Relaxed crystal structures

LuBi2O4Cl (P4/mmm), relaxed in r2SCAN:
{"group": "P4/mmm", "cell": {"a": 3.83, "c": 8.951}, "sites": [["Lu", "1a", 0, 0, 0], ["Bi", "2h", 0.5, 0.5, 0.2757], ["O", "4i", 0, 0.5, 0.1503], ["Cl", "1b", 0, 0, 0.5]]}

Li3LuBr6 (C2), relaxed in r2SCAN:
{"group": "C2", "cell": {"a": 6.855, "b": 11.799, "c": 6.843, "beta": 109.62}, "sites": [["Li", "2a", 0, 0, 0], ["Li", "2a", 0, 0.3403, 0], ["Li", "2b", 0, 0.509, 0.5], ["Lu", "2a", 0, 0.6701, 0], ["Br", "4c", 0.2356, 0.5036, 0.2493], ["Br", "4c", 0.2482, 0.8374, 0.2338], ["Br", "4c", 0.2489, 0.163, 0.2381]]}
